Relaxed crystal structures

LuBi8In7O24 (P1), relaxed in r2SCANh:
{"group": "P1", "cell": {"a": 8.189, "b": 10.16, "c": 10.137, "alpha": 67.11, "beta": 112.25, "gamma": 67.71}, "sites": [["Bi", "1a", 0.0634, 0.4634, 0.5327], ["Bi", "1a", 0.9341, 0.2831, 0.2108], ["Bi", "1a", 0.4378, 0.7724, 0.7187], ["Bi", "1a", 0.5623, 0.9672, 0.0271], ["Bi", "1a", 0.058, 0.9622, 0.0333], ["Bi", "1a", 0.9333, 0.781, 0.7119], ["Bi", "1a", 0.4334, 0.2762, 0.218], ["Bi", "1a", 0.5567, 0.4723, 0.5234], ["Lu", "1a", 0.0018, 0.1339, 0.6398], ["In", "1a", 0.9945, 0.3903, 0.8831], ["In", "1a", 0.4924, 0.8889, 0.386], ["In", "1a", 0.5, 0.6388, 0.1367], ["In", "1a", 0.0006, 0.6343, 0.1401], ["In", "1a", 0.9936, 0.8907, 0.3854], ["In", "1a", 0.4948, 0.3866, 0.8882], ["In", "1a", 0.5016, 0.1382, 0.6375], ["O", "1a", 0.0401, 0.9361, 0.5935], ["O", "1a", 0.9555, 0.3453, 0.6895], ["O", "1a", 0.4489, 0.7361, 0.2994], ["O", "1a", 0.5447, 0.5486, 0.9852], ["O", "1a", 0.1712, 0.2214, 0.5523], ["O", "1a", 0.8286, 0.3035, 0.9693], ["O", "1a", 0.3304, 0.6366, 0.6339], ["O", "1a", 0.667, 0.884, 0.8893], ["O", "1a", 0.2007, 0.9757, 0.3767], ["O", "1a", 0.7959, 0.6258, 0.2273], ["O", "1a", 0.2987, 0.9271, 0.9249], ["O", "1a", 0.6991, 0.672, 0.6789], ["O", "1a", 0.0411, 0.4403, 0.0937], ["O", "1a", 0.9534, 0.8444, 0.1909], ["O", "1a", 0.4531, 0.2341, 0.8013], ["O", "1a", 0.5424, 0.0501, 0.4839], ["O", "1a", 0.1639, 0.722, 0.0511], ["O", "1a", 0.8265, 0.8018, 0.4687], ["O", "1a", 0.3271, 0.1399, 0.1334], ["O", "1a", 0.6621, 0.3888, 0.3851], ["O", "1a", 0.2004, 0.4766, 0.8757], ["O", "1a", 0.7929, 0.1257, 0.7273], ["O", "1a", 0.2961, 0.4322, 0.4214], ["O", "1a", 0.7001, 0.1729, 0.18]]}

YBi7In8O24 (P1), relaxed in r2SCANh:
{"group": "P1", "cell": {"a": 8.173, "b": 9.98, "c": 10.006, "alpha": 68.27, "beta": 112.51, "gamma": 67.28}, "sites": [["Y", "1a", 0.0584, 0.4768, 0.5322], ["Bi", "1a", 0.9478, 0.279, 0.2253], ["Bi", "1a", 0.4385, 0.7784, 0.7212], ["Bi", "1a", 0.555, 0.9763, 0.0211], ["Bi", "1a", 0.0585, 0.9699, 0.0271], ["Bi", "1a", 0.9472, 0.7769, 0.722], ["Bi", "1a", 0.4412, 0.2778, 0.2202], ["Bi", "1a", 0.5629, 0.4703, 0.5299], ["In", "1a", 0.0033, 0.141, 0.6365], ["In", "1a", 0.999, 0.3868, 0.8887], ["In", "1a", 0.5048, 0.8842, 0.3912], ["In", "1a", 0.5063, 0.6387, 0.1407], ["In", "1a", 0.0009, 0.6392, 0.1409], ["In", "1a", 0.9994, 0.8896, 0.3864], ["In", "1a", 0.5048, 0.3855, 0.8921], ["In", "1a", 0.494, 0.1434, 0.6322], ["O", "1a", 0.0399, 0.9381, 0.5938], ["O", "1a", 0.9574, 0.3515, 0.6853], ["O", "1a", 0.4524, 0.7336, 0.3006], ["O", "1a", 0.5428, 0.553, 0.9824], ["O", "1a", 0.1663, 0.216, 0.539], ["O", "1a", 0.8361, 0.2949, 0.9731], ["O", "1a", 0.3311, 0.6353, 0.6316], ["O", "1a", 0.6667, 0.8857, 0.8837], ["O", "1a", 0.2065, 0.9779, 0.378], ["O", "1a", 0.7953, 0.6369, 0.2305], ["O", "1a", 0.2976, 0.932, 0.9189], ["O", "1a", 0.703, 0.6713, 0.683], ["O", "1a", 0.0447, 0.4366, 0.1004], ["O", "1a", 0.9524, 0.8535, 0.1824], ["O", "1a", 0.4339, 0.2485, 0.7873], ["O", "1a", 0.5563, 0.0473, 0.4831], ["O", "1a", 0.166, 0.7204, 0.0453], ["O", "1a", 0.8583, 0.7669, 0.4806], ["O", "1a", 0.3351, 0.1343, 0.1358], ["O", "1a", 0.6658, 0.3829, 0.3862], ["O", "1a", 0.2054, 0.4739, 0.8762], ["O", "1a", 0.7931, 0.1289, 0.7239], ["O", "1a", 0.2871, 0.4414, 0.4256], ["O", "1a", 0.7003, 0.1676, 0.1827]]}

Bi7In9O24 (P1), no spin, relaxed in r2SCANh:
{"group": "P1", "cell": {"a": 8.17, "b": 9.952, "c": 9.982, "alpha": 68.47, "beta": 112.45, "gamma": 66.85}, "sites": [["In", "1a", 0.0584, 0.4768, 0.5322], ["Bi", "1a", 0.9582, 0.2804, 0.2322], ["Bi", "1a", 0.4499, 0.7855, 0.7287], ["Bi", "1a", 0.5583, 0.9864, 0.0261], ["Bi", "1a", 0.0667, 0.9771, 0.0366], ["Bi", "1a", 0.9616, 0.7811, 0.7376], ["Bi", "1a", 0.4541, 0.2814, 0.2287], ["Bi", "1a", 0.5702, 0.4765, 0.5382], ["In", "1a", 0.0116, 0.1468, 0.6434], ["In", "1a", 1.0125, 0.3907, 0.8967], ["In", "1a", 0.5234, 0.8826, 0.4034], ["In", "1a", 0.5164, 0.6431, 0.149], ["In", "1a", 0.0101, 0.6442, 0.1497], ["In", "1a", 1.0135, 0.886, 0.3982], ["In", "1a", 0.5089, 0.3937, 0.8957], ["In", "1a", 0.4991, 0.1515, 0.6373], ["O", "1a", 0.0478, 0.9425, 0.6014], ["O", "1a", 0.9677, 0.3592, 0.6896], ["O", "1a", 0.4587, 0.7392, 0.3068], ["O", "1a", 0.5528, 0.5593, 0.9891], ["O", "1a", 0.1721, 0.2223, 0.5421], ["O", "1a", 0.8452, 0.2984, 0.9771], ["O", "1a", 0.3504, 0.6403, 0.6419], ["O", "1a", 0.676, 0.8926, 0.8912], ["O", "1a", 0.2186, 0.9789, 0.3855], ["O", "1a", 0.8069, 0.6409, 0.2426], ["O", "1a", 0.3097, 0.9375, 0.9256], ["O", "1a", 0.7176, 0.6744, 0.6944], ["O", "1a", 0.0555, 0.4392, 0.1104], ["O", "1a", 0.9615, 0.861, 0.1869], ["O", "1a", 0.419, 0.2672, 0.783], ["O", "1a", 0.57, 0.0455, 0.4955], ["O", "1a", 0.1738, 0.7256, 0.0494], ["O", "1a", 0.8861, 0.7513, 0.4965], ["O", "1a", 0.3493, 0.1344, 0.1458], ["O", "1a", 0.6743, 0.3875, 0.3935], ["O", "1a", 0.2259, 0.4742, 0.9021], ["O", "1a", 0.7993, 0.136, 0.7309], ["O", "1a", 0.2927, 0.4498, 0.4333], ["O", "1a", 0.7112, 0.1687, 0.189]]}

PrBi7In8O24 (P1), relaxed in r2SCANh:
{"group": "P1", "cell": {"a": 8.183, "b": 10.019, "c": 10.033, "alpha": 68.18, "beta": 112.6, "gamma": 67.55}, "sites": [["Pr", "1a", 0.0632, 0.487, 0.5427], ["Bi", "1a", 0.947, 0.2826, 0.2272], ["Bi", "1a", 0.4372, 0.7772, 0.7224], ["Bi", "1a", 0.5613, 0.9704, 0.0256], ["Bi", "1a", 0.0573, 0.9699, 0.0241], ["Bi", "1a", 0.9441, 0.7793, 0.7184], ["Bi", "1a", 0.4429, 0.2757, 0.2272], ["Bi", "1a", 0.5656, 0.4693, 0.5312], ["In", "1a", 0.006, 0.1397, 0.6393], ["In", "1a", 0.9972, 0.3885, 0.8912], ["In", "1a", 0.4966, 0.8897, 0.3882], ["In", "1a", 0.5051, 0.6387, 0.142], ["In", "1a", 0.0022, 0.6386, 0.1423], ["In", "1a", 0.996, 0.8976, 0.3831], ["In", "1a", 0.5079, 0.3847, 0.8968], ["In", "1a", 0.4958, 0.1425, 0.6361], ["O", "1a", 0.0424, 0.9379, 0.5961], ["O", "1a", 0.9562, 0.3429, 0.6949], ["O", "1a", 0.4579, 0.7311, 0.3054], ["O", "1a", 0.5385, 0.5541, 0.9828], ["O", "1a", 0.1727, 0.2094, 0.5455], ["O", "1a", 0.8359, 0.2976, 0.977], ["O", "1a", 0.3233, 0.6365, 0.6296], ["O", "1a", 0.6674, 0.8841, 0.8854], ["O", "1a", 0.2038, 0.9827, 0.3788], ["O", "1a", 0.7893, 0.6416, 0.2234], ["O", "1a", 0.2952, 0.9306, 0.9231], ["O", "1a", 0.6994, 0.6737, 0.6801], ["O", "1a", 0.0446, 0.439, 0.0996], ["O", "1a", 0.9524, 0.8508, 0.187], ["O", "1a", 0.4566, 0.2386, 0.7986], ["O", "1a", 0.5542, 0.0521, 0.4825], ["O", "1a", 0.1666, 0.7204, 0.0487], ["O", "1a", 0.8378, 0.7914, 0.4689], ["O", "1a", 0.3324, 0.1391, 0.1364], ["O", "1a", 0.6683, 0.3825, 0.3883], ["O", "1a", 0.1889, 0.4819, 0.8504], ["O", "1a", 0.7979, 0.1232, 0.7266], ["O", "1a", 0.2938, 0.4363, 0.4241], ["O", "1a", 0.7, 0.1729, 0.1859]]}

Bi8CoIn7O24 (P1), no spin, relaxed in r2SCANh:
{"group": "P1", "cell": {"a": 8.138, "b": 10.046, "c": 10.148, "alpha": 67.43, "beta": 112.51, "gamma": 67.34}, "sites": [["Bi", "1a", 0.0634, 0.4634, 0.5327], ["Bi", "1a", 0.9442, 0.284, 0.2268], ["Bi", "1a", 0.4323, 0.7933, 0.7213], ["Bi", "1a", 0.5578, 0.9793, 0.0235], ["Bi", "1a", 0.0715, 0.9737, 0.0276], ["Bi", "1a", 0.9505, 0.8203, 0.713], ["Bi", "1a", 0.4444, 0.2846, 0.2181], ["Bi", "1a", 0.589, 0.479, 0.5401], ["Co", "1a", 0.0076, 0.1478, 0.6622], ["In", "1a", 1.0049, 0.3954, 0.8992], ["In", "1a", 0.516, 0.8875, 0.4058], ["In", "1a", 0.5184, 0.6334, 0.1526], ["In", "1a", 0.0112, 0.6385, 0.1488], ["In", "1a", 1.0024, 0.8942, 0.3819], ["In", "1a", 0.5022, 0.3952, 0.8938], ["In", "1a", 0.5119, 0.1421, 0.6492], ["O", "1a", 0.0439, 0.981, 0.6035], ["O", "1a", 0.9637, 0.3201, 0.7194], ["O", "1a", 0.4851, 0.7319, 0.3143], ["O", "1a", 0.5488, 0.5561, 0.993], ["O", "1a", 0.1706, 0.2071, 0.5862], ["O", "1a", 0.8429, 0.3006, 0.9859], ["O", "1a", 0.315, 0.6557, 0.6452], ["O", "1a", 0.6752, 0.8877, 0.8951], ["O", "1a", 0.2136, 0.9772, 0.3901], ["O", "1a", 0.7991, 0.6337, 0.2286], ["O", "1a", 0.2838, 0.9427, 0.9162], ["O", "1a", 0.6881, 0.6559, 0.6754], ["O", "1a", 0.0519, 0.443, 0.1046], ["O", "1a", 0.952, 0.8545, 0.1868], ["O", "1a", 0.4648, 0.2412, 0.8054], ["O", "1a", 0.567, 0.0378, 0.5142], ["O", "1a", 0.1941, 0.7103, 0.0774], ["O", "1a", 0.8431, 0.8196, 0.482], ["O", "1a", 0.3449, 0.1361, 0.1515], ["O", "1a", 0.7097, 0.3724, 0.4212], ["O", "1a", 0.229, 0.4631, 0.9097], ["O", "1a", 0.8297, 0.105, 0.7368], ["O", "1a", 0.2771, 0.4308, 0.439], ["O", "1a", 0.714, 0.1786, 0.1879]]}

Bi8ScIn7O24 (P1), relaxed in r2SCANh:
{"group": "P1", "cell": {"a": 8.153, "b": 10.106, "c": 10.122, "alpha": 67.18, "beta": 112.32, "gamma": 67.68}, "sites": [["Bi", "1a", 0.0634, 0.4634, 0.5327], ["Bi", "1a", 0.9377, 0.285, 0.2133], ["Bi", "1a", 0.4373, 0.7817, 0.7181], ["Bi", "1a", 0.5618, 0.973, 0.0238], ["Bi", "1a", 0.0616, 0.9675, 0.0289], ["Bi", "1a", 0.9381, 0.7886, 0.7113], ["Bi", "1a", 0.4385, 0.28, 0.218], ["Bi", "1a", 0.5668, 0.4711, 0.5261], ["Sc", "1a", 0.0056, 0.1371, 0.643], ["In", "1a", 0.9979, 0.3941, 0.8845], ["In", "1a", 0.4984, 0.8906, 0.3874], ["In", "1a", 0.5044, 0.6402, 0.1379], ["In", "1a", 0.0046, 0.6368, 0.1411], ["In", "1a", 0.9976, 0.8943, 0.3837], ["In", "1a", 0.497, 0.3921, 0.8861], ["In", "1a", 0.5045, 0.1404, 0.6374], ["O", "1a", 0.0394, 0.9526, 0.5911], ["O", "1a", 0.9593, 0.3417, 0.6942], ["O", "1a", 0.4582, 0.7366, 0.3004], ["O", "1a", 0.5446, 0.5547, 0.9831], ["O", "1a", 0.1724, 0.2164, 0.56], ["O", "1a", 0.8324, 0.3056, 0.9699], ["O", "1a", 0.3304, 0.6439, 0.6333], ["O", "1a", 0.6701, 0.8862, 0.8882], ["O", "1a", 0.2039, 0.98, 0.3754], ["O", "1a", 0.7988, 0.6278, 0.2267], ["O", "1a", 0.292, 0.9343, 0.9169], ["O", "1a", 0.7041, 0.6766, 0.6796], ["O", "1a", 0.0468, 0.4418, 0.0953], ["O", "1a", 0.9522, 0.8502, 0.187], ["O", "1a", 0.4578, 0.2372, 0.8], ["O", "1a", 0.5465, 0.0523, 0.4848], ["O", "1a", 0.1713, 0.7211, 0.0546], ["O", "1a", 0.8335, 0.8058, 0.4701], ["O", "1a", 0.334, 0.1414, 0.1343], ["O", "1a", 0.6781, 0.3846, 0.3924], ["O", "1a", 0.2056, 0.4788, 0.8778], ["O", "1a", 0.8022, 0.1254, 0.7248], ["O", "1a", 0.2976, 0.432, 0.4239], ["O", "1a", 0.704, 0.1769, 0.1786]]}

Bi7In8GaO24 (P1), relaxed in r2SCANh:
{"group": "P1", "cell": {"a": 8.146, "b": 10.165, "c": 10.06, "alpha": 66.95, "beta": 112.51, "gamma": 67.64}, "sites": [["Ga", "1a", 0.0672, 0.4106, 0.537], ["Bi", "1a", 0.9394, 0.2799, 0.2092], ["Bi", "1a", 0.4381, 0.7799, 0.7179], ["Bi", "1a", 0.5422, 0.993, 0.013], ["Bi", "1a", 0.0698, 0.9581, 0.0432], ["Bi", "1a", 0.9367, 0.7818, 0.7176], ["Bi", "1a", 0.432, 0.2824, 0.214], ["Bi", "1a", 0.5632, 0.4625, 0.5295], ["In", "1a", 0.0031, 0.1285, 0.6422], ["In", "1a", 0.9944, 0.3941, 0.8736], ["In", "1a", 0.5024, 0.8851, 0.3874], ["In", "1a", 0.5181, 0.6362, 0.1486], ["In", "1a", 0.0034, 0.6354, 0.1513], ["In", "1a", 0.9935, 0.8895, 0.3847], ["In", "1a", 0.4824, 0.3976, 0.8747], ["In", "1a", 0.4989, 0.1374, 0.6321], ["O", "1a", 0.0444, 0.9382, 0.5952], ["O", "1a", 0.9683, 0.3516, 0.6767], ["O", "1a", 0.4546, 0.7334, 0.3016], ["O", "1a", 0.5481, 0.5566, 0.9872], ["O", "1a", 0.1731, 0.2027, 0.5486], ["O", "1a", 0.821, 0.3116, 0.9556], ["O", "1a", 0.334, 0.6433, 0.6313], ["O", "1a", 0.6662, 0.8881, 0.8939], ["O", "1a", 0.2014, 0.9755, 0.3692], ["O", "1a", 0.8406, 0.6007, 0.2806], ["O", "1a", 0.3088, 0.9293, 0.9279], ["O", "1a", 0.7072, 0.6743, 0.6825], ["O", "1a", 0.0452, 0.4425, 0.0978], ["O", "1a", 0.9529, 0.8498, 0.1868], ["O", "1a", 0.385, 0.2733, 0.7588], ["O", "1a", 0.5429, 0.0472, 0.4837], ["O", "1a", 0.1725, 0.7204, 0.0579], ["O", "1a", 0.8384, 0.7968, 0.4767], ["O", "1a", 0.3266, 0.1421, 0.1279], ["O", "1a", 0.6709, 0.3803, 0.3902], ["O", "1a", 0.2066, 0.4781, 0.8848], ["O", "1a", 0.7932, 0.1294, 0.7275], ["O", "1a", 0.3099, 0.4245, 0.4244], ["O", "1a", 0.6939, 0.1751, 0.1662]]}

Bi8In7AlO24 (P1), relaxed in r2SCANh:
{"group": "P1", "cell": {"a": 8.124, "b": 10.103, "c": 10.187, "alpha": 66.93, "beta": 112.44, "gamma": 67.56}, "sites": [["Bi", "1a", 0.0634, 0.4634, 0.5327], ["Bi", "1a", 0.9433, 0.2885, 0.2229], ["Bi", "1a", 0.4391, 0.7915, 0.7208], ["Bi", "1a", 0.5644, 0.9805, 0.0259], ["Bi", "1a", 0.0706, 0.9761, 0.0233], ["Bi", "1a", 0.9478, 0.8156, 0.7119], ["Bi", "1a", 0.4455, 0.2857, 0.2183], ["Bi", "1a", 0.5879, 0.4767, 0.538], ["Al", "1a", 0.0102, 0.1424, 0.6562], ["In", "1a", 1.005, 0.3978, 0.8962], ["In", "1a", 0.5133, 0.8897, 0.4023], ["In", "1a", 0.5158, 0.6374, 0.1499], ["In", "1a", 0.0116, 0.6385, 0.1495], ["In", "1a", 1.0044, 0.8955, 0.3838], ["In", "1a", 0.5029, 0.3959, 0.8934], ["In", "1a", 0.5127, 0.1422, 0.6484], ["O", "1a", 0.0373, 0.9822, 0.6005], ["O", "1a", 0.9601, 0.3275, 0.7179], ["O", "1a", 0.4863, 0.7333, 0.3145], ["O", "1a", 0.5524, 0.555, 0.9957], ["O", "1a", 0.1717, 0.2063, 0.5899], ["O", "1a", 0.8421, 0.3056, 0.9842], ["O", "1a", 0.3222, 0.6547, 0.6453], ["O", "1a", 0.6745, 0.8891, 0.8956], ["O", "1a", 0.216, 0.9771, 0.3916], ["O", "1a", 0.8028, 0.6289, 0.2309], ["O", "1a", 0.2739, 0.9463, 0.9153], ["O", "1a", 0.6962, 0.6688, 0.6819], ["O", "1a", 0.0529, 0.4451, 0.1035], ["O", "1a", 0.9464, 0.8538, 0.19], ["O", "1a", 0.4698, 0.2396, 0.808], ["O", "1a", 0.5643, 0.043, 0.5096], ["O", "1a", 0.1911, 0.7137, 0.0772], ["O", "1a", 0.8448, 0.8174, 0.4828], ["O", "1a", 0.3455, 0.1396, 0.1502], ["O", "1a", 0.7102, 0.3745, 0.4205], ["O", "1a", 0.2275, 0.4678, 0.9058], ["O", "1a", 0.823, 0.1167, 0.7308], ["O", "1a", 0.2806, 0.4306, 0.4392], ["O", "1a", 0.7138, 0.1788, 0.1869]]}

LaBi7In8O24 (P1), relaxed in r2SCANh:
{"group": "P1", "cell": {"a": 8.181, "b": 10.046, "c": 10.063, "alpha": 68.05, "beta": 112.58, "gamma": 67.56}, "sites": [["La", "1a", 0.0569, 0.4873, 0.5393], ["Bi", "1a", 0.9446, 0.2827, 0.2256], ["Bi", "1a", 0.4366, 0.7767, 0.7219], ["Bi", "1a", 0.5612, 0.9712, 0.0244], ["Bi", "1a", 0.0567, 0.9694, 0.0237], ["Bi", "1a", 0.9424, 0.7795, 0.7179], ["Bi", "1a", 0.442, 0.2752, 0.227], ["Bi", "1a", 0.5651, 0.469, 0.5302], ["In", "1a", 0.0062, 0.138, 0.64], ["In", "1a", 0.9967, 0.3884, 0.8919], ["In", "1a", 0.4952, 0.8899, 0.3881], ["In", "1a", 0.5036, 0.6392, 0.1407], ["In", "1a", 0.0021, 0.6381, 0.1417], ["In", "1a", 0.9957, 0.8971, 0.3835], ["In", "1a", 0.5058, 0.3853, 0.896], ["In", "1a", 0.495, 0.1425, 0.6354], ["O", "1a", 0.0428, 0.9373, 0.5966], ["O", "1a", 0.9561, 0.3405, 0.6982], ["O", "1a", 0.4595, 0.7311, 0.3054], ["O", "1a", 0.5386, 0.5533, 0.9834], ["O", "1a", 0.1738, 0.207, 0.5477], ["O", "1a", 0.8349, 0.2981, 0.9774], ["O", "1a", 0.3243, 0.6368, 0.6309], ["O", "1a", 0.668, 0.8853, 0.8855], ["O", "1a", 0.2037, 0.9815, 0.3797], ["O", "1a", 0.7874, 0.6418, 0.2203], ["O", "1a", 0.2932, 0.9308, 0.9238], ["O", "1a", 0.7002, 0.6738, 0.6801], ["O", "1a", 0.044, 0.4391, 0.0991], ["O", "1a", 0.9522, 0.849, 0.1888], ["O", "1a", 0.456, 0.2392, 0.7982], ["O", "1a", 0.5527, 0.0516, 0.4829], ["O", "1a", 0.1666, 0.7204, 0.0496], ["O", "1a", 0.8371, 0.7926, 0.4696], ["O", "1a", 0.3323, 0.139, 0.1371], ["O", "1a", 0.6708, 0.3834, 0.3891], ["O", "1a", 0.1904, 0.481, 0.855], ["O", "1a", 0.7971, 0.1235, 0.726], ["O", "1a", 0.2952, 0.4344, 0.4224], ["O", "1a", 0.7004, 0.173, 0.1857]]}
